Relaxed structures: P63/mcm Zr5Si3(10-10) on P63mc GaN(11-20)

2 cells of Zr5Si3(10-10) on 3 of GaN(11-20), with [0001] along [1-100]; the film is strained by −0.7% and −2.6% in the plane and +1.1% along its normal. The learned potential PET-MAD placed the film on the substrate, for up to three pairs of terminations. DFT then relaxed up to 6 Å on each side of the interface, with the rest of the substrate held and the rest of the film rigid, and the same atoms of each slab alone.

The interface (72 Ga, 72 N, 24 Si and 40 Zr atoms), relaxed in r2SCAN+rVV10:
208
Lattice="0 5.512 0 -15.5482 0 0 0 0 44.8" pbc="T T F"
N -12.298 0.934 6.715
N -7.115 0.934 6.715
N -1.933 0.934 6.715
N -14.89 4.575 6.716
N -9.708 4.575 6.716
N -4.525 4.575 6.716
Ga -10.491 0.725 6.943
Ga -5.309 0.725 6.943
Ga -0.126 0.725 6.943
Ga -13.083 4.783 6.941
Ga -7.901 4.783 6.941
Ga -2.718 4.783 6.941
N -14.906 1.835 8.302
N -9.723 1.835 8.302
N -4.54 1.835 8.302
Ga -12.957 1.857 8.264
Ga -7.774 1.857 8.264
Ga -2.591 1.857 8.264
N -12.315 3.675 8.302
Ga -10.367 3.653 8.263
N -7.133 3.675 8.302
Ga -5.184 3.653 8.263
N -1.95 3.675 8.302
Ga -0.002 3.653 8.263
N -12.325 0.927 9.892
Ga -10.371 0.911 9.919
N -7.143 0.927 9.892
Ga -5.188 0.911 9.919
N -1.96 0.927 9.892
Ga -0.005 0.911 9.919
N -14.917 4.583 9.891
Ga -12.962 4.6 9.919
N -9.734 4.583 9.891
Ga -7.779 4.6 9.919
N -4.551 4.583 9.891
Ga -2.597 4.6 9.919
N -14.909 1.837 11.486
Ga -12.957 1.837 11.486
N -9.727 1.837 11.486
Ga -7.774 1.837 11.486
N -4.544 1.837 11.486
Ga -2.592 1.837 11.486
N -12.318 3.675 11.486
Ga -10.366 3.675 11.486
N -7.135 3.675 11.486
Ga -5.183 3.675 11.486
N -1.953 3.675 11.486
Ga 0 3.675 11.486
N -12.318 0.919 13.077
Ga -10.366 0.919 13.077
N -7.135 0.919 13.077
Ga -5.183 0.919 13.077
N -1.953 0.919 13.077
Ga 0 0.919 13.077
N -14.909 4.593 13.077
Ga -12.957 4.593 13.077
N -9.727 4.593 13.077
Ga -7.774 4.593 13.077
N -4.544 4.593 13.077
Ga -2.592 4.593 13.077
N -14.909 1.837 14.668
Ga -12.957 1.837 14.668
N -9.727 1.837 14.668
Ga -7.774 1.837 14.668
N -4.544 1.837 14.668
Ga -2.592 1.837 14.668
N -12.318 3.675 14.668
Ga -10.366 3.675 14.668
N -7.135 3.675 14.668
Ga -5.183 3.675 14.668
N -1.953 3.675 14.668
Ga 0 3.675 14.668
N -12.318 0.919 16.26
Ga -10.366 0.919 16.26
N -7.135 0.919 16.26
Ga -5.183 0.919 16.26
N -1.953 0.919 16.26
Ga 0 0.919 16.26
N -14.909 4.593 16.26
Ga -12.957 4.593 16.26
N -9.727 4.593 16.26
Ga -7.774 4.593 16.26
N -4.544 4.593 16.26
Ga -2.592 4.593 16.26
N -14.909 1.837 17.851
Ga -12.957 1.837 17.851
N -9.727 1.837 17.851
Ga -7.774 1.837 17.851
N -4.544 1.837 17.851
Ga -2.592 1.837 17.851
N -12.318 3.675 17.851
Ga -10.366 3.675 17.851
N -7.135 3.675 17.851
Ga -5.183 3.675 17.851
N -1.953 3.675 17.851
Ga 0 3.675 17.851
N -12.317 0.943 19.437
Ga -10.366 0.907 19.434
N -7.131 0.88 19.421
Ga -5.182 0.891 19.431
N -1.946 0.926 19.426
N -14.905 4.632 19.421
Ga -12.956 4.621 19.431
N -9.72 4.586 19.426
N -4.543 4.569 19.436
Ga -2.592 4.604 19.434
Ga -15.545 0.954 19.468
Ga -7.771 4.558 19.468
N -9.72 1.816 21.022
Ga -7.777 1.765 21.012
N -4.541 1.778 21.03
Ga -12.958 1.906 21.008
Ga -2.59 1.858 20.999
Ga -5.183 3.606 21.008
N -12.315 3.734 21.03
Ga -10.364 3.655 20.999
N -1.946 3.696 21.022
Ga -0.003 3.748 21.012
N -14.906 1.92 21.061
N -7.132 3.592 21.061
N -7.137 0.753 22.553
Ga -5.184 0.813 22.616
Ga -10.34 0.883 22.61
N -12.29 1.006 22.568
N -1.929 0.969 22.564
N -9.703 4.543 22.564
N -4.516 4.506 22.568
Ga -2.566 4.629 22.61
Ga -12.958 4.699 22.616
N -14.911 4.76 22.553
Ga -15.527 1.096 22.734
Ga -7.753 4.416 22.734
Ga -2.652 1.858 24.136
Ga -10.426 3.654 24.136
Ga -7.745 1.525 24.161
N -4.601 1.624 24.246
Ga -12.81 1.914 24.205
Ga -5.036 3.598 24.205
N -12.375 3.888 24.246
Ga -15.519 3.987 24.161
N -9.794 1.709 24.29
N -2.02 3.803 24.29
N -14.882 2.014 24.415
N -7.108 3.499 24.415
Zr -10.883 0.18 25.933
Zr -3.109 5.333 25.933
Zr -1.056 2.642 26.113
Zr -8.83 2.871 26.113
Zr -5.842 1.423 26.257
Zr -13.616 4.089 26.257
Zr -13.84 1.342 26.575
Zr -6.065 4.17 26.575
Si -8.337 0.128 27.008
Si -0.563 5.384 27.008
Si -3.609 2.698 27.113
Si -11.383 2.815 27.113
Si -4.443 0.062 28.426
Si -12.217 5.45 28.426
Si -7.437 2.697 28.492
Si -15.211 2.815 28.493
Zr -9.864 1.402 28.895
Zr -2.034 1.354 28.924
Zr -2.089 4.11 28.896
Zr -9.808 4.159 28.924
Zr -14.698 0.007 29.451
Zr -12.756 2.755 29.506
Zr -4.982 2.758 29.506
Zr -6.924 5.505 29.451
Zr -11.794 0.001 31.217
Si -8.98 0.002 31.216
Zr -4.02 0.001 31.217
Si -1.206 0.002 31.216
Si -10.673 2.756 31.217
Zr -7.856 2.754 31.217
Si -2.899 2.756 31.217
Zr -0.082 2.754 31.217
Zr -14.707 0 33.002
Zr -6.933 0 33.002
Zr -12.717 2.757 33.004
Zr -4.943 2.757 33.004
Zr -9.824 1.379 33.535
Zr -2.05 1.379 33.535
Zr -9.826 4.135 33.536
Zr -2.051 4.135 33.536
Si -12.197 0.002 33.931
Si -4.423 0.002 33.931
Si -15.229 2.757 33.929
Si -7.455 2.757 33.929
Si -8.321 0 35.485
Si -0.547 0 35.485
Si -11.333 2.755 35.484
Si -3.559 2.755 35.484
Zr -13.714 1.377 35.842
Zr -5.94 1.377 35.842
Zr -13.713 4.133 35.843
Zr -5.939 4.133 35.843
Zr -8.831 2.757 36.449
Zr -1.057 2.757 36.449
Zr -10.821 -0.001 36.45
Zr -3.047 -0.001 36.45
Si -12.867 0.002 38.139
Zr -7.813 0.001 38.105
Si -5.093 0.002 38.139
Zr -0.039 0.001 38.105
Si -14.561 2.754 38.142
Zr -11.84 2.759 38.102
Si -6.787 2.754 38.142
Zr -4.066 2.759 38.102

The strained slab of P63/mcm Zr5Si3(10-10) alone (24 Si and 40 Zr atoms), relaxed in r2SCAN+rVV10:
64
Lattice="0 5.512 0 -15.5482 0 0 0 0 25.6" pbc="T T F"
Zr -10.916 0.002 6.791
Zr -3.142 0.002 6.791
Zr -8.734 2.758 6.791
Zr -0.96 2.758 6.791
Zr -13.712 1.38 7.27
Zr -5.938 1.38 7.27
Zr -13.712 4.136 7.272
Zr -5.938 4.136 7.272
Si -8.348 0.002 7.481
Si -0.574 0.002 7.481
Si -11.302 2.758 7.481
Si -3.528 2.758 7.481
Si -12.219 0.002 9.197
Si -4.445 0.002 9.197
Si -15.206 2.757 9.197
Si -7.432 2.757 9.197
Zr -9.825 1.38 9.543
Zr -2.051 1.38 9.543
Zr -9.825 4.136 9.543
Zr -2.051 4.136 9.543
Zr -14.732 0.001 10.092
Zr -6.958 0.001 10.092
Zr -12.692 2.758 10.092
Zr -4.918 2.758 10.092
Zr -11.793 0.002 11.879
Si -8.979 0.003 11.878
Zr -4.019 0.002 11.879
Si -1.205 0.003 11.878
Si -10.672 2.758 11.879
Zr -7.855 2.756 11.879
Si -2.898 2.758 11.879
Zr -0.081 2.756 11.879
Zr -14.706 0.001 13.664
Zr -6.932 0.001 13.664
Zr -12.717 2.758 13.666
Zr -4.943 2.758 13.666
Zr -9.823 1.38 14.197
Zr -2.049 1.38 14.197
Zr -9.825 4.137 14.198
Zr -2.051 4.137 14.198
Si -12.196 0.003 14.594
Si -4.422 0.003 14.594
Si -15.228 2.758 14.592
Si -7.454 2.758 14.592
Si -8.32 0.001 16.147
Si -0.546 0.001 16.147
Si -11.332 2.756 16.146
Si -3.558 2.756 16.146
Zr -13.713 1.379 16.505
Zr -5.939 1.379 16.505
Zr -13.712 4.135 16.506
Zr -5.938 4.135 16.506
Zr -10.821 0.001 17.113
Zr -3.046 0.001 17.113
Zr -8.831 2.758 17.112
Zr -1.056 2.758 17.112
Si -12.867 0.003 18.802
Zr -7.813 0.002 18.767
Si -5.093 0.003 18.802
Zr -0.038 0.002 18.767
Si -14.561 2.756 18.804
Zr -11.839 2.76 18.764
Si -6.786 2.756 18.804
Zr -4.065 2.76 18.764

The interface (72 Ga, 72 N, 24 Si and 40 Zr atoms), relaxed in r2SCAN+rVV10:
208
Lattice="0 5.512 0 -15.5482 0 0 0 0 44.8" pbc="T T F"
N -12.298 0.934 6.588
N -7.115 0.934 6.588
N -1.933 0.934 6.588
N -14.89 4.575 6.589
N -9.708 4.575 6.589
N -4.525 4.575 6.589
Ga -10.491 0.725 6.817
Ga -5.309 0.725 6.817
Ga -0.126 0.725 6.817
Ga -13.083 4.783 6.815
Ga -7.901 4.783 6.815
Ga -2.718 4.783 6.815
Ga -12.957 1.857 8.137
Ga -7.774 1.857 8.137
Ga -2.591 1.857 8.137
Ga -10.367 3.653 8.136
Ga -5.184 3.653 8.136
Ga -0.002 3.653 8.136
N -14.906 1.835 8.176
N -9.723 1.835 8.176
N -4.54 1.835 8.176
N -12.315 3.675 8.175
N -7.133 3.675 8.175
N -1.95 3.675 8.175
N -12.325 0.927 9.765
Ga -10.371 0.911 9.793
N -7.143 0.927 9.765
Ga -5.188 0.911 9.793
N -1.96 0.927 9.765
Ga -0.005 0.911 9.793
N -14.917 4.583 9.765
Ga -12.962 4.6 9.793
N -9.734 4.583 9.765
Ga -7.779 4.6 9.793
N -4.551 4.583 9.765
Ga -2.597 4.6 9.793
N -14.909 1.837 11.36
Ga -12.957 1.837 11.36
N -9.727 1.837 11.36
Ga -7.774 1.837 11.36
N -4.544 1.837 11.36
Ga -2.592 1.837 11.36
N -12.318 3.675 11.36
Ga -10.366 3.675 11.36
N -7.135 3.675 11.36
Ga -5.183 3.675 11.36
N -1.953 3.675 11.36
Ga 0 3.675 11.36
N -12.318 0.919 12.951
Ga -10.366 0.919 12.951
N -7.135 0.919 12.951
Ga -5.183 0.919 12.951
N -1.953 0.919 12.951
Ga 0 0.919 12.951
N -14.909 4.593 12.951
Ga -12.957 4.593 12.951
N -9.727 4.593 12.951
Ga -7.774 4.593 12.951
N -4.544 4.593 12.951
Ga -2.592 4.593 12.951
N -14.909 1.837 14.542
Ga -12.957 1.837 14.542
N -9.727 1.837 14.542
Ga -7.774 1.837 14.542
N -4.544 1.837 14.542
Ga -2.592 1.837 14.542
N -12.318 3.675 14.542
Ga -10.366 3.675 14.542
N -7.135 3.675 14.542
Ga -5.183 3.675 14.542
N -1.953 3.675 14.542
Ga 0 3.675 14.542
N -12.318 0.919 16.133
Ga -10.366 0.919 16.133
N -7.135 0.919 16.133
Ga -5.183 0.919 16.133
N -1.953 0.919 16.133
Ga 0 0.919 16.133
N -14.909 4.593 16.133
Ga -12.957 4.593 16.133
N -9.727 4.593 16.133
Ga -7.774 4.593 16.133
N -4.544 4.593 16.133
Ga -2.592 4.593 16.133
N -14.909 1.837 17.724
Ga -12.957 1.837 17.724
N -9.727 1.837 17.724
Ga -7.774 1.837 17.724
N -4.544 1.837 17.724
Ga -2.592 1.837 17.724
N -12.318 3.675 17.724
Ga -10.366 3.675 17.724
N -7.135 3.675 17.724
Ga -5.183 3.675 17.724
N -1.953 3.675 17.724
Ga 0 3.675 17.724
Ga -15.536 0.923 19.325
N -12.322 0.924 19.325
Ga -10.373 0.926 19.317
N -7.13 0.918 19.3
Ga -5.178 0.906 19.294
N -1.938 0.914 19.298
N -14.913 4.591 19.328
Ga -12.964 4.597 19.317
N -9.722 4.607 19.292
Ga -7.773 4.601 19.304
N -4.527 4.591 19.297
Ga -2.573 4.591 19.328
N -14.897 1.843 20.919
Ga -12.951 1.846 20.935
N -4.528 1.824 20.862
Ga -2.579 1.831 20.878
N -9.725 1.859 20.902
Ga -7.776 1.86 20.866
Ga -15.54 3.678 20.942
N -12.322 3.686 20.91
Ga -10.378 3.687 20.86
N -7.114 3.683 20.881
Ga -5.163 3.652 20.865
N -1.942 3.666 20.928
N -7.114 0.929 22.432
Ga -5.172 0.883 22.43
N -1.926 0.894 22.437
N -9.681 4.642 22.394
N -4.502 4.58 22.436
Ga -15.527 0.94 22.524
N -12.292 0.917 22.515
Ga -10.359 0.951 22.516
N -14.907 4.612 22.537
Ga -12.969 4.611 22.507
Ga -7.747 4.621 22.466
Ga -2.547 4.561 22.561
Ga -10.315 3.729 23.929
N -4.55 1.803 23.956
Ga -2.582 1.761 24.009
Ga -7.745 1.876 23.977
N -12.269 3.644 24.006
Ga -5.16 3.638 23.955
N -7.107 3.718 24.033
N -9.692 1.825 24.131
N -14.833 1.886 24.062
Ga -12.824 1.756 24.213
N -1.911 3.704 24.198
Ga -15.475 3.782 24.232
Si -15.001 1.29 25.769
Si -12.187 4.162 25.756
Zr -9.748 0.015 26.147
Zr -4.628 1.412 26.056
Si -4.307 4.237 26.114
Zr -1.805 5.357 26.094
Si -7.244 1.164 26.174
Zr -6.927 4.001 26.201
Zr -9.675 2.675 26.294
Zr -1.851 2.704 26.386
Zr -12.608 1.29 27.038
Zr -14.543 4.091 27.037
Si -2.821 1.234 28.506
Zr -15.478 1.344 28.547
Zr -11.605 4.053 28.531
Si -8.747 4.136 28.514
Si -10.453 1.274 28.596
Si -1.129 4.171 28.597
Zr -7.645 1.365 28.686
Zr -3.934 4.033 28.654
Zr -12.557 1.326 30.368
Zr -4.79 1.314 30.4
Zr -14.556 4.098 30.354
Zr -6.785 4.096 30.397
Zr -9.671 2.705 30.904
Zr -1.897 2.705 30.904
Zr -9.669 5.462 30.904
Zr -1.895 5.462 30.904
Si -15.066 1.331 31.309
Si -7.292 1.331 31.309
Si -12.051 4.087 31.31
Si -4.277 4.087 31.31
Si -11.179 1.328 32.853
Si -3.405 1.328 32.853
Si -8.164 4.086 32.851
Si -0.39 4.086 32.851
Zr -13.559 2.705 33.258
Zr -5.785 2.705 33.258
Zr -13.558 5.462 33.259
Zr -5.784 5.462 33.259
Zr -8.675 1.328 33.784
Zr -0.901 1.328 33.784
Zr -10.668 4.083 33.78
Zr -2.894 4.083 33.78
Zr -11.563 1.327 35.533
Zr -3.789 1.327 35.533
Zr -7.781 4.082 35.531
Zr -0.007 4.082 35.531
Si -14.427 1.328 35.596
Si -6.653 1.328 35.596
Si -12.691 4.084 35.594
Si -4.916 4.084 35.594
Zr -8.67 1.33 37.421
Zr -0.896 1.33 37.421
Zr -10.667 4.09 37.41
Zr -2.893 4.09 37.41
Zr -13.559 2.707 37.883
Zr -5.785 2.707 37.883
Zr -13.556 5.465 37.883
Zr -5.782 5.465 37.883
Si -11.197 1.333 38.248
Si -3.423 1.333 38.248
Si -8.143 4.088 38.248
Si -0.369 4.088 38.248

The strained slab of P63/mcm Zr5Si3(10-10) alone (24 Si and 40 Zr atoms), relaxed in r2SCAN+rVV10:
64
Lattice="0 5.512 0 -15.5482 0 0 0 0 25.6" pbc="T T F"
Si -15.003 1.362 6.614
Si -7.228 1.362 6.614
Si -11.937 4.117 6.613
Si -4.163 4.117 6.613
Zr -9.583 2.74 7.022
Zr -1.809 2.74 7.022
Zr -9.582 5.496 7.022
Zr -1.809 5.495 7.022
Zr -12.467 1.361 7.452
Zr -4.692 1.361 7.451
Zr -14.473 4.118 7.454
Zr -6.699 4.118 7.454
Zr -15.384 1.361 9.334
Si -10.458 1.362 9.291
Zr -7.61 1.361 9.333
Si -2.683 1.361 9.291
Zr -11.556 4.117 9.334
Si -8.709 4.117 9.291
Zr -3.782 4.117 9.334
Si -0.935 4.117 9.291
Zr -12.475 1.362 11.095
Zr -4.701 1.362 11.095
Zr -14.466 4.119 11.096
Zr -6.691 4.119 11.096
Zr -9.584 2.739 11.623
Zr -1.81 2.739 11.623
Zr -9.582 5.495 11.623
Zr -1.808 5.495 11.623
Si -14.979 1.365 12.028
Si -7.205 1.365 12.028
Si -11.963 4.12 12.029
Si -4.189 4.12 12.029
Si -11.092 1.361 13.572
Si -3.318 1.361 13.572
Si -8.076 4.12 13.57
Si -0.302 4.12 13.57
Zr -13.472 2.739 13.977
Zr -5.697 2.739 13.977
Zr -13.471 5.495 13.977
Zr -5.697 5.495 13.977
Zr -8.588 1.361 14.503
Zr -0.814 1.361 14.503
Zr -10.581 4.116 14.499
Zr -2.807 4.116 14.499
Si -14.34 1.361 16.315
Zr -11.475 1.36 16.252
Si -6.566 1.361 16.315
Zr -3.701 1.36 16.252
Zr -15.468 4.115 16.25
Si -12.603 4.117 16.313
Zr -7.694 4.115 16.25
Si -4.829 4.117 16.313
Zr -8.583 1.363 18.14
Zr -0.809 1.363 18.14
Zr -10.579 4.123 18.13
Zr -2.805 4.123 18.13
Zr -13.471 2.74 18.602
Zr -5.697 2.74 18.602
Zr -13.469 5.498 18.602
Zr -5.694 5.498 18.602
Si -11.109 1.366 18.967
Si -3.335 1.366 18.967
Si -8.056 4.121 18.967
Si -0.281 4.121 18.967

The interface (72 Ga, 72 N, 24 Si and 40 Zr atoms), relaxed in r2SCAN+rVV10:
208
Lattice="0 5.512 0 -15.5482 0 0 0 0 44.8" pbc="T T F"
N -12.298 0.934 6.645
N -7.115 0.934 6.645
N -1.933 0.934 6.645
N -14.89 4.575 6.645
N -9.708 4.575 6.645
N -4.525 4.575 6.645
Ga -10.491 0.725 6.873
Ga -5.309 0.725 6.873
Ga -0.126 0.725 6.873
Ga -13.083 4.783 6.871
Ga -7.901 4.783 6.871
Ga -2.718 4.783 6.871
N -14.906 1.835 8.232
N -9.723 1.835 8.232
N -4.54 1.835 8.232
Ga -12.957 1.857 8.194
Ga -7.774 1.857 8.194
Ga -2.591 1.857 8.194
N -12.315 3.675 8.232
Ga -10.367 3.653 8.193
N -7.133 3.675 8.232
Ga -5.184 3.653 8.193
N -1.95 3.675 8.232
Ga -0.002 3.653 8.193
N -12.325 0.927 9.821
Ga -10.371 0.911 9.849
N -7.143 0.927 9.821
Ga -5.188 0.911 9.849
N -1.96 0.927 9.821
Ga -0.005 0.911 9.849
N -14.917 4.583 9.821
Ga -12.962 4.6 9.849
N -9.734 4.583 9.821
Ga -7.779 4.6 9.849
N -4.551 4.583 9.821
Ga -2.597 4.6 9.849
N -14.909 1.837 11.416
Ga -12.957 1.837 11.416
N -9.727 1.837 11.416
Ga -7.774 1.837 11.416
N -4.544 1.837 11.416
Ga -2.592 1.837 11.416
N -12.318 3.675 11.416
Ga -10.366 3.675 11.416
N -7.135 3.675 11.416
Ga -5.183 3.675 11.416
N -1.953 3.675 11.416
Ga 0 3.675 11.416
N -12.318 0.919 13.007
Ga -10.366 0.919 13.007
N -7.135 0.919 13.007
Ga -5.183 0.919 13.007
N -1.953 0.919 13.007
Ga 0 0.919 13.007
N -14.909 4.593 13.007
Ga -12.957 4.593 13.007
N -9.727 4.593 13.007
Ga -7.774 4.593 13.007
N -4.544 4.593 13.007
Ga -2.592 4.593 13.007
N -14.909 1.837 14.598
Ga -12.957 1.837 14.598
N -9.727 1.837 14.598
Ga -7.774 1.837 14.598
N -4.544 1.837 14.598
Ga -2.592 1.837 14.598
N -12.318 3.675 14.598
Ga -10.366 3.675 14.598
N -7.135 3.675 14.598
Ga -5.183 3.675 14.598
N -1.953 3.675 14.598
Ga 0 3.675 14.598
N -12.318 0.919 16.19
Ga -10.366 0.919 16.19
N -7.135 0.919 16.19
Ga -5.183 0.919 16.19
N -1.953 0.919 16.19
Ga 0 0.919 16.19
N -14.909 4.593 16.19
Ga -12.957 4.593 16.19
N -9.727 4.593 16.19
Ga -7.774 4.593 16.19
N -4.544 4.593 16.19
Ga -2.592 4.593 16.19
N -14.909 1.837 17.781
Ga -12.957 1.837 17.781
N -9.727 1.837 17.781
Ga -7.774 1.837 17.781
N -4.544 1.837 17.781
Ga -2.592 1.837 17.781
N -12.318 3.675 17.781
Ga -10.366 3.675 17.781
N -7.135 3.675 17.781
Ga -5.183 3.675 17.781
N -1.953 3.675 17.781
Ga 0 3.675 17.781
N -7.125 0.912 19.343
N -9.722 4.599 19.331
Ga -15.543 0.921 19.383
N -12.333 0.924 19.392
Ga -10.383 0.909 19.353
Ga -5.172 0.916 19.369
N -1.945 0.92 19.369
N -14.918 4.589 19.383
Ga -12.972 4.593 19.381
Ga -7.769 4.599 19.355
N -4.537 4.592 19.381
Ga -2.584 4.595 19.372
N -9.736 1.833 20.93
Ga -7.79 1.849 20.898
Ga -10.395 3.65 20.87
N -7.11 3.657 20.921
N -14.916 1.827 20.988
Ga -12.963 1.845 21.009
N -4.519 1.838 20.95
Ga -2.57 1.84 20.963
Ga -15.545 3.675 20.988
N -12.335 3.689 20.979
Ga -5.17 3.666 20.981
N -1.956 3.684 20.967
N -7.133 0.922 22.434
N -9.645 4.593 22.351
Ga -10.347 0.858 22.499
Ga -5.206 0.938 22.523
Ga -7.724 4.61 22.471
Ga -2.666 4.591 22.548
Ga -15.522 0.909 22.611
N -12.274 0.932 22.606
N -1.953 0.899 22.561
N -14.889 4.583 22.598
Ga -12.916 4.601 22.634
N -4.624 4.598 22.612
Ga -10.078 3.616 23.89
N -9.632 1.716 24.078
Ga -7.688 1.735 24.099
N -4.685 1.85 24.14
Ga -2.722 1.791 24.105
N -14.747 1.864 24.114
N -2.088 3.634 24.083
Ga -0.102 3.642 24.115
N -12.037 3.728 24.108
N -7.309 3.754 24.2
Ga -12.693 1.911 24.268
Ga -5.29 3.863 24.382
Si -8.283 4.274 25.704
Si -9.856 1.349 25.848
Zr -5.762 1.366 25.896
Zr -2.831 4.148 26.099
Zr -11.293 4.236 26.084
Zr -14.717 1.452 26.158
Si -1.89 1.29 26.312
Si -0.013 4.3 26.375
Zr -5.839 4.149 27.705
Zr -11.745 1.468 27.763
Zr -3.842 1.411 28.046
Zr -8.723 0.042 28.108
Zr -8.796 2.813 28.14
Zr -13.647 4.194 28.081
Zr -1.012 0.036 28.536
Zr -1.004 2.8 28.461
Si -6.419 1.43 28.701
Si -11.086 4.222 28.818
Si -3.403 4.159 28.839
Si -14.161 1.44 28.887
Si -10.247 1.409 30.247
Si -7.29 4.177 30.258
Si -2.509 1.435 30.445
Si -15.027 4.165 30.439
Zr -12.63 0.048 30.796
Zr -4.917 0.044 30.761
Zr -12.614 2.807 30.791
Zr -4.919 2.794 30.766
Zr -7.775 1.424 31.298
Zr 0 1.424 31.298
Zr -9.762 4.176 31.297
Zr -1.988 4.176 31.297
Si -13.502 1.423 33.085
Zr -10.685 1.421 33.085
Si -5.728 1.423 33.085
Zr -2.911 1.421 33.085
Zr -14.623 4.179 33.085
Si -11.809 4.181 33.084
Zr -6.849 4.179 33.085
Si -4.035 4.181 33.084
Zr -7.782 1.426 34.844
Zr -0.008 1.426 34.844
Zr -9.792 4.18 34.874
Zr -2.018 4.18 34.874
Zr -12.665 0.046 35.415
Zr -4.891 0.046 35.415
Zr -12.67 2.801 35.416
Zr -4.896 2.801 35.416
Si -10.27 1.426 35.79
Si -2.496 1.426 35.79
Si -15.067 4.186 35.784
Si -7.293 4.186 35.784
Si -14.169 1.422 37.394
Si -6.395 1.422 37.394
Si -11.171 4.178 37.404
Si -3.397 4.178 37.404
Zr -8.781 0.046 37.748
Zr -1.007 0.046 37.748
Zr -8.78 2.803 37.747
Zr -1.006 2.803 37.747
Zr -11.635 1.423 38.176
Zr -3.861 1.423 38.176
Zr -13.709 4.179 38.179
Zr -5.935 4.179 38.179

The strained slab of P63/mcm Zr5Si3(10-10) alone (24 Si and 40 Zr atoms), relaxed in r2SCAN+rVV10:
64
Lattice="0 5.512 0 -15.5482 0 0 0 0 25.6" pbc="T T F"
Zr -14.622 1.404 6.806
Si -9.582 1.406 6.753
Zr -6.848 1.403 6.806
Si -1.807 1.405 6.753
Zr -10.7 4.161 6.807
Si -7.965 4.159 6.753
Zr -2.925 4.16 6.807
Si -0.191 4.16 6.753
Zr -11.655 1.405 8.476
Zr -3.881 1.404 8.476
Zr -13.666 4.16 8.476
Zr -5.891 4.16 8.476
Zr -8.773 0.026 9.061
Zr -0.999 0.026 9.061
Zr -8.773 2.782 9.062
Zr -0.999 2.782 9.062
Si -14.155 1.404 9.432
Si -6.381 1.403 9.432
Si -11.165 4.161 9.433
Si -3.391 4.16 9.433
Si -10.286 1.403 11.001
Si -2.512 1.404 11.001
Si -15.034 4.161 11
Si -7.26 4.161 11
Zr -12.66 0.027 11.395
Zr -4.886 0.027 11.395
Zr -12.66 2.783 11.395
Zr -4.886 2.783 11.396
Zr -7.78 1.406 11.928
Zr -0.005 1.406 11.928
Zr -9.767 4.158 11.928
Zr -1.993 4.158 11.928
Si -13.508 1.405 13.715
Zr -10.69 1.403 13.715
Si -5.733 1.405 13.715
Zr -2.916 1.403 13.715
Zr -14.628 4.162 13.716
Si -11.814 4.163 13.714
Zr -6.854 4.162 13.716
Si -4.04 4.163 13.714
Zr -7.787 1.408 15.474
Zr -0.013 1.408 15.474
Zr -9.797 4.162 15.504
Zr -2.023 4.162 15.504
Zr -12.671 0.028 16.045
Zr -4.896 0.028 16.045
Zr -12.675 2.783 16.046
Zr -4.901 2.783 16.046
Si -10.275 1.409 16.421
Si -2.501 1.409 16.421
Si -15.072 4.168 16.415
Si -7.298 4.168 16.415
Si -14.174 1.404 18.024
Si -6.4 1.404 18.024
Si -11.177 4.161 18.034
Si -3.402 4.161 18.034
Zr -8.786 0.028 18.378
Zr -1.012 0.028 18.378
Zr -8.786 2.785 18.377
Zr -1.012 2.785 18.377
Zr -11.64 1.406 18.806
Zr -3.866 1.406 18.806
Zr -13.714 4.162 18.809
Zr -5.94 4.162 18.809
